Relaxed structures from a DFT study of atomic Cl adsorbed on Ni/Si-terminated NiSi(111) precovered with 3.5 Cl per nm²

They can include metastable forms and reference structures, such as a clean host or a free molecule. Learned potentials proposed many of the starting structures, and made any amorphous part.

A slab (Cl5Ni42Si48), relaxed in rev-vdW-DF2 with the first 51 atoms held:
95
Lattice="12.2077 0 0 -3.6401 9.4845 0 0 0 22.5" pbc="T T F"
Si 10.925 0.632 6
Si 5.643 3.794 6
Si 0.36 6.955 6
Ni 10.224 2.833 6.214
Ni 4.942 5.995 6.214
Ni -0.341 9.156 6.214
Si 5.426 0.475 6.349
Si 0.144 3.637 6.349
Si 7.069 6.798 6.349
Si 1.746 1.488 6.425
Si 8.671 4.65 6.425
Si 3.389 7.811 6.425
Ni 3.874 2.291 6.56
Ni -1.409 5.453 6.56
Ni 5.516 8.614 6.56
Si 8.455 1.331 6.774
Si 3.172 4.492 6.774
Si -2.11 7.654 6.774
Ni 6.365 2.25 7.511
Ni 1.083 5.412 7.511
Ni 8.008 8.573 7.511
Ni -0.119 1.743 7.78
Ni 6.806 4.905 7.78
Ni 1.523 8.066 7.78
Si 9.998 2.662 8.517
Si 4.716 5.824 8.517
Si -0.567 8.985 8.517
Ni 2.372 1.702 8.731
Ni 9.297 4.863 8.731
Ni 4.015 8.025 8.731
Si 6.102 0.357 8.942
Si 4.499 2.505 8.866
Si 0.82 3.518 8.942
Si -0.783 5.667 8.866
Si 7.745 6.68 8.942
Si 6.142 8.828 8.866
Ni 8.229 1.16 9.077
Ni 2.947 4.321 9.077
Ni -2.336 7.483 9.077
Si 0.603 0.2 9.291
Si 7.528 3.361 9.291
Si 2.246 6.522 9.291
Ni 10.721 1.119 10.028
Ni 5.438 4.28 10.028
Ni 0.156 7.441 10.028
Ni 4.236 0.612 10.297
Ni -1.046 3.773 10.297
Ni 5.879 6.934 10.297
Si 2.147 1.531 11.033
Si 9.072 4.692 11.033
Si 3.789 7.854 11.033
Ni 6.724 0.578 11.201
Ni 8.356 6.89 11.246
Ni 1.417 3.749 11.31
Si 8.866 1.348 11.418
Si 3.579 4.529 11.436
Si -0.119 5.562 11.383
Si -1.71 7.689 11.421
Si 5.17 2.39 11.455
Si 6.815 8.706 11.467
Ni -3.244 9.478 11.541
Ni 7.314 3.167 11.571
Ni 2.042 6.369 11.632
Si -0.328 2.204 11.771
Si 6.603 5.381 11.77
Si 1.341 8.565 11.758
Ni 9.749 3.14 12.595
Ni 4.477 6.311 12.652
Ni -0.826 9.404 12.742
Ni 3.284 2.587 12.819
Ni -1.977 5.79 12.819
Ni 4.921 8.926 12.841
Si 6.588 0.39 13.574
Ni 0.475 5.558 13.557
Si 8.205 6.575 13.638
Ni 5.736 2.544 13.677
Si 1.237 3.329 13.675
Ni 7.418 8.848 13.662
Si 0.899 0.28 13.857
Si 7.859 3.247 13.948
Ni 6.432 5.026 13.937
Ni 1.241 8.156 13.914
Si 9.445 1.199 14.009
Ni -0.609 1.905 13.952
Si 4.245 4.332 14.019
Si 2.573 6.076 14.079
Si -0.934 7.394 14.075
Si 4.2 0.958 14.273
Si -1.16 4.151 14.252
Si 5.862 7.294 14.257
Cl 2.304 7.336 15.877
Cl -1.504 7.546 16.097
Cl 3.822 1.141 16.313
Cl 10.564 4.072 16.28
Cl 5.64 7.291 16.334

A slab (Cl5Ni42Si48), relaxed in rev-vdW-DF2 with the first 51 atoms held:
95
Lattice="12.2077 0 0 -3.6401 9.4845 0 0 0 22.5" pbc="T T F"
Si 10.925 0.632 6
Si 5.643 3.794 6
Si 0.36 6.955 6
Ni 10.224 2.833 6.214
Ni 4.942 5.995 6.214
Ni -0.341 9.156 6.214
Si 5.426 0.475 6.349
Si 0.144 3.637 6.349
Si 7.069 6.798 6.349
Si 1.746 1.488 6.425
Si 8.671 4.65 6.425
Si 3.389 7.811 6.425
Ni 3.874 2.291 6.56
Ni -1.409 5.453 6.56
Ni 5.516 8.614 6.56
Si 8.455 1.331 6.774
Si 3.172 4.492 6.774
Si -2.11 7.654 6.774
Ni 6.365 2.25 7.511
Ni 1.083 5.412 7.511
Ni 8.008 8.573 7.511
Ni -0.119 1.743 7.78
Ni 6.806 4.905 7.78
Ni 1.523 8.066 7.78
Si 9.998 2.662 8.517
Si 4.716 5.824 8.517
Si -0.567 8.985 8.517
Ni 2.372 1.702 8.731
Ni 9.297 4.863 8.731
Ni 4.015 8.025 8.731
Si 6.102 0.357 8.942
Si 4.499 2.505 8.866
Si 0.82 3.518 8.942
Si -0.783 5.667 8.866
Si 7.745 6.68 8.942
Si 6.142 8.828 8.866
Ni 8.229 1.16 9.077
Ni 2.947 4.321 9.077
Ni -2.336 7.483 9.077
Si 0.603 0.2 9.291
Si 7.528 3.361 9.291
Si 2.246 6.522 9.291
Ni 10.721 1.119 10.028
Ni 5.438 4.28 10.028
Ni 0.156 7.441 10.028
Ni 4.236 0.612 10.297
Ni -1.046 3.773 10.297
Ni 5.879 6.934 10.297
Si 2.147 1.531 11.033
Si 9.072 4.692 11.033
Si 3.789 7.854 11.033
Ni 8.365 6.902 11.196
Ni 6.716 0.589 11.272
Ni 1.418 3.731 11.266
Si 8.869 1.379 11.43
Si 5.176 2.398 11.406
Si 3.57 4.527 11.41
Si -0.131 5.552 11.445
Si -1.706 7.678 11.428
Si 6.813 8.712 11.463
Ni -3.25 9.472 11.549
Ni 7.321 3.216 11.631
Ni 2.032 6.333 11.568
Si -0.341 2.208 11.779
Si 6.622 5.408 11.777
Si 1.334 8.545 11.759
Ni 4.493 6.306 12.614
Ni 9.735 3.165 12.654
Ni -0.838 9.406 12.727
Ni 3.29 2.593 12.805
Ni 4.932 8.932 12.821
Ni -2.016 5.808 12.86
Ni 5.718 2.452 13.598
Si 1.26 3.402 13.636
Ni 0.508 5.648 13.623
Si 8.207 6.733 13.553
Si 6.531 0.212 13.652
Ni 7.395 8.902 13.696
Si 0.901 0.325 13.852
Ni 6.422 5.034 13.945
Si 2.6 6.386 13.948
Ni 1.159 8.152 13.921
Si 9.489 1.181 14.036
Ni -0.582 1.956 13.966
Si 4.227 4.334 13.959
Si 7.832 2.944 14.054
Si -0.991 7.407 14.138
Si 4.17 0.946 14.271
Si -1.111 4.2 14.261
Si 5.815 7.314 14.262
Cl 7.632 4.276 15.816
Cl -1.655 7.596 16.134
Cl 3.764 1.157 16.303
Cl -1.279 4.046 16.338
Cl 5.332 7.372 16.296

A slab (Cl5Ni42Si48), relaxed in rev-vdW-DF2 with the first 51 atoms held:
95
Lattice="12.2077 0 0 -3.6401 9.4845 0 0 0 22.5" pbc="T T F"
Si 10.925 0.632 6
Si 5.643 3.794 6
Si 0.36 6.955 6
Ni 10.224 2.833 6.214
Ni 4.942 5.995 6.214
Ni -0.341 9.156 6.214
Si 5.426 0.475 6.349
Si 0.144 3.637 6.349
Si 7.069 6.798 6.349
Si 1.746 1.488 6.425
Si 8.671 4.65 6.425
Si 3.389 7.811 6.425
Ni 3.874 2.291 6.56
Ni -1.409 5.453 6.56
Ni 5.516 8.614 6.56
Si 8.455 1.331 6.774
Si 3.172 4.492 6.774
Si -2.11 7.654 6.774
Ni 6.365 2.25 7.511
Ni 1.083 5.412 7.511
Ni 8.008 8.573 7.511
Ni -0.119 1.743 7.78
Ni 6.806 4.905 7.78
Ni 1.523 8.066 7.78
Si 9.998 2.662 8.517
Si 4.716 5.824 8.517
Si -0.567 8.985 8.517
Ni 2.372 1.702 8.731
Ni 9.297 4.863 8.731
Ni 4.015 8.025 8.731
Si 6.102 0.357 8.942
Si 4.499 2.505 8.866
Si 0.82 3.518 8.942
Si -0.783 5.667 8.866
Si 7.745 6.68 8.942
Si 6.142 8.828 8.866
Ni 8.229 1.16 9.077
Ni 2.947 4.321 9.077
Ni -2.336 7.483 9.077
Si 0.603 0.2 9.291
Si 7.528 3.361 9.291
Si 2.246 6.522 9.291
Ni 10.721 1.119 10.028
Ni 5.438 4.28 10.028
Ni 0.156 7.441 10.028
Ni 4.236 0.612 10.297
Ni -1.046 3.773 10.297
Ni 5.879 6.934 10.297
Si 2.147 1.531 11.033
Si 9.072 4.692 11.033
Si 3.789 7.854 11.033
Ni 6.727 0.592 11.242
Ni 8.362 6.897 11.206
Ni 1.433 3.742 11.272
Si 8.87 1.367 11.438
Si 5.177 2.395 11.404
Si 3.58 4.541 11.423
Si -0.111 5.555 11.414
Si -1.708 7.679 11.417
Si 6.807 8.709 11.46
Ni 0.383 0.007 11.57
Ni 7.32 3.209 11.637
Ni 2.039 6.371 11.623
Si -0.326 2.217 11.766
Si 6.604 5.401 11.773
Si 1.334 8.559 11.772
Ni 9.755 3.146 12.642
Ni -0.797 9.459 12.594
Ni 4.467 6.31 12.663
Ni 3.302 2.59 12.793
Ni -2.001 5.758 12.828
Ni 4.921 8.918 12.839
Si 6.551 0.295 13.598
Ni 5.72 2.467 13.616
Si 1.268 3.368 13.641
Ni 0.456 5.612 13.594
Si 8.228 6.695 13.566
Ni 7.392 8.861 13.672
Si 0.955 0.059 13.939
Ni -0.494 1.841 13.937
Ni 6.459 5.003 13.934
Ni 1.14 8.146 13.937
Si 9.525 1.167 14.04
Si 4.257 4.303 14
Si -1.071 7.504 13.985
Si 7.859 2.923 14.06
Si 2.579 6.081 14.057
Si 4.155 0.936 14.248
Si -1.088 4.106 14.253
Si 5.854 7.28 14.266
Cl 7.641 4.19 15.853
Cl 2.327 7.314 15.868
Cl 3.666 1.035 16.279
Cl -1.271 4.175 16.333
Cl 5.655 7.362 16.344

A slab (Cl5Ni42Si48), relaxed in rev-vdW-DF2 with the first 51 atoms held:
95
Lattice="12.2077 0 0 -3.6401 9.4845 0 0 0 22.5" pbc="T T F"
Si 10.925 0.632 6
Si 5.643 3.794 6
Si 0.36 6.955 6
Ni 10.224 2.833 6.214
Ni 4.942 5.995 6.214
Ni -0.341 9.156 6.214
Si 5.426 0.475 6.349
Si 0.144 3.637 6.349
Si 7.069 6.798 6.349
Si 1.746 1.488 6.425
Si 8.671 4.65 6.425
Si 3.389 7.811 6.425
Ni 3.874 2.291 6.56
Ni -1.409 5.453 6.56
Ni 5.516 8.614 6.56
Si 8.455 1.331 6.774
Si 3.172 4.492 6.774
Si -2.11 7.654 6.774
Ni 6.365 2.25 7.511
Ni 1.083 5.412 7.511
Ni 8.008 8.573 7.511
Ni -0.119 1.743 7.78
Ni 6.806 4.905 7.78
Ni 1.523 8.066 7.78
Si 9.998 2.662 8.517
Si 4.716 5.824 8.517
Si -0.567 8.985 8.517
Ni 2.372 1.702 8.731
Ni 9.297 4.863 8.731
Ni 4.015 8.025 8.731
Si 6.102 0.357 8.942
Si 4.499 2.505 8.866
Si 0.82 3.518 8.942
Si -0.783 5.667 8.866
Si 7.745 6.68 8.942
Si 6.142 8.828 8.866
Ni 8.229 1.16 9.077
Ni 2.947 4.321 9.077
Ni -2.336 7.483 9.077
Si 0.603 0.2 9.291
Si 7.528 3.361 9.291
Si 2.246 6.522 9.291
Ni 10.721 1.119 10.028
Ni 5.438 4.28 10.028
Ni 0.156 7.441 10.028
Ni 4.236 0.612 10.297
Ni -1.046 3.773 10.297
Ni 5.879 6.934 10.297
Si 2.147 1.531 11.033
Si 9.072 4.692 11.033
Si 3.789 7.854 11.033
Ni 6.715 0.573 11.233
Ni 1.421 3.736 11.257
Ni 8.345 6.892 11.261
Si 8.865 1.362 11.424
Si 3.58 4.517 11.416
Si -0.123 5.555 11.438
Si -1.707 7.678 11.43
Si 6.807 8.714 11.446
Si 5.178 2.388 11.466
Ni 7.327 3.153 11.541
Ni -3.239 9.47 11.539
Ni 2.037 6.33 11.569
Si -0.315 2.207 11.766
Si 6.601 5.368 11.776
Si 1.347 8.547 11.758
Ni 4.477 6.318 12.602
Ni 9.708 3.11 12.725
Ni -0.818 9.417 12.723
Ni 3.282 2.605 12.827
Ni -1.999 5.801 12.839
Ni 4.936 8.973 12.838
Si 6.554 0.289 13.634
Si 1.246 3.413 13.641
Ni 0.491 5.654 13.627
Si 8.17 6.576 13.649
Ni 7.438 8.844 13.64
Ni 5.764 2.553 13.669
Si 0.91 0.32 13.842
Ni -0.573 1.945 13.942
Si 7.807 3.499 13.854
Ni 1.179 8.187 13.922
Si 4.179 4.37 13.984
Ni 6.322 5.122 13.96
Si 2.582 6.393 13.955
Si 9.536 1.094 14.145
Si -0.976 7.422 14.112
Si 4.21 0.986 14.271
Si -1.128 4.193 14.279
Si 5.8 7.369 14.255
Cl 8.855 1.268 16.135
Cl -1.647 7.656 16.1
Cl 3.819 1.143 16.308
Cl -1.492 4.204 16.323
Cl 5.327 7.239 16.285

A slab (Cl4Ni42Si48), relaxed in rev-vdW-DF2 with the first 51 atoms held:
94
Lattice="12.2077 0 0 -3.6401 9.4845 0 0 0 22.5" pbc="T T F"
Si 10.925 0.632 6
Si 5.643 3.794 6
Si 0.36 6.955 6
Ni 10.224 2.833 6.214
Ni 4.942 5.995 6.214
Ni -0.341 9.156 6.214
Si 5.426 0.475 6.349
Si 0.144 3.637 6.349
Si 7.069 6.798 6.349
Si 1.746 1.488 6.425
Si 8.671 4.65 6.425
Si 3.389 7.811 6.425
Ni 3.874 2.291 6.56
Ni -1.409 5.453 6.56
Ni 5.516 8.614 6.56
Si 8.455 1.331 6.774
Si 3.172 4.492 6.774
Si -2.11 7.654 6.774
Ni 6.365 2.25 7.511
Ni 1.083 5.412 7.511
Ni 8.008 8.573 7.511
Ni -0.119 1.743 7.78
Ni 6.806 4.905 7.78
Ni 1.523 8.066 7.78
Si 9.998 2.662 8.517
Si 4.716 5.824 8.517
Si -0.567 8.985 8.517
Ni 2.372 1.702 8.731
Ni 9.297 4.863 8.731
Ni 4.015 8.025 8.731
Si 6.102 0.357 8.942
Si 4.499 2.505 8.866
Si 0.82 3.518 8.942
Si -0.783 5.667 8.866
Si 7.745 6.68 8.942
Si 6.142 8.828 8.866
Ni 8.229 1.16 9.077
Ni 2.947 4.321 9.077
Ni -2.336 7.483 9.077
Si 0.603 0.2 9.291
Si 7.528 3.361 9.291
Si 2.246 6.522 9.291
Ni 10.721 1.119 10.028
Ni 5.438 4.28 10.028
Ni 0.156 7.441 10.028
Ni 4.236 0.612 10.297
Ni -1.046 3.773 10.297
Ni 5.879 6.934 10.297
Si 2.147 1.531 11.033
Si 9.072 4.692 11.033
Si 3.789 7.854 11.033
Ni 6.711 0.572 11.247
Ni 1.413 3.731 11.28
Ni 8.354 6.893 11.253
Si 8.864 1.357 11.416
Si 3.575 4.511 11.424
Si -0.126 5.552 11.438
Si -1.704 7.682 11.429
Si 5.17 2.388 11.461
Si 6.818 8.708 11.465
Ni -3.241 9.472 11.544
Ni 7.316 3.168 11.571
Ni 2.034 6.328 11.574
Si -0.331 2.203 11.777
Si 6.617 5.38 11.766
Si 1.336 8.544 11.759
Ni 9.746 3.15 12.61
Ni 4.498 6.301 12.591
Ni -0.831 9.409 12.736
Ni 3.274 2.603 12.83
Ni -1.995 5.809 12.843
Ni 4.928 8.934 12.824
Si 6.551 0.28 13.646
Ni 0.492 5.636 13.632
Ni 5.741 2.52 13.667
Si 1.238 3.39 13.664
Si 8.184 6.587 13.655
Ni 7.402 8.853 13.677
Si 0.887 0.301 13.852
Si 7.847 3.256 13.944
Ni 6.412 5.03 13.934
Ni 1.193 8.161 13.924
Si 9.452 1.199 13.999
Ni -0.605 1.936 13.961
Si 4.22 4.363 13.996
Si 2.595 6.345 13.952
Si -0.971 7.414 14.126
Si 5.822 7.296 14.25
Si 4.19 0.968 14.272
Si -1.147 4.186 14.258
Cl -1.613 7.603 16.128
Cl 3.801 1.127 16.311
Cl 10.581 4.075 16.288
Cl 5.308 7.323 16.277
